Relaxed crystal structures

TaW2 (I4/mmm), relaxed in r2SCAN:
{"group": "I4/mmm", "cell": {"a": 3.199, "c": 9.661}, "sites": [["Ta", "2a", 0, 0, 0], ["W", "4e", 0, 0, 0.3293]]}

Ta7W (Im-3m), relaxed in r2SCAN:
{"group": "Im-3m", "cell": {"a": 6.564}, "sites": [["W", "2a", 0, 0, 0], ["Ta", "6b", 0, 0.5, 0.5], ["Ta", "8c", 0.25, 0.25, 0.25]]}

Ta4W3 (P6/mmm), relaxed in r2SCAN:
{"group": "P6/mmm", "cell": {"a": 5.214, "c": 5.253}, "sites": [["W", "3f", 0.5, 0, 0], ["Ta", "2e", 0, 0, 0.2534], ["Ta", "2d", "1/3", "2/3", 0.5]]}

TaW5 (Cmmm), relaxed in r2SCAN:
{"group": "Cmmm", "cell": {"a": 9.568, "b": 4.506, "c": 4.505}, "sites": [["Ta", "2a", 0, 0, 0], ["W", "2c", 0.5, 0, 0.5], ["W", "4g", 0.3313, 0, 0], ["W", "4h", 0.168, 0, 0.5]]}

Ta9W (P4/m), relaxed in r2SCAN:
{"group": "P4/m", "cell": {"a": 7.363, "c": 3.282}, "sites": [["W", "1a", 0, 0, 0], ["Ta", "1d", 0.5, 0.5, 0.5], ["Ta", "4j", 0.2, 0.4043, 0], ["Ta", "4k", 0.2919, 0.0976, 0.5]]}
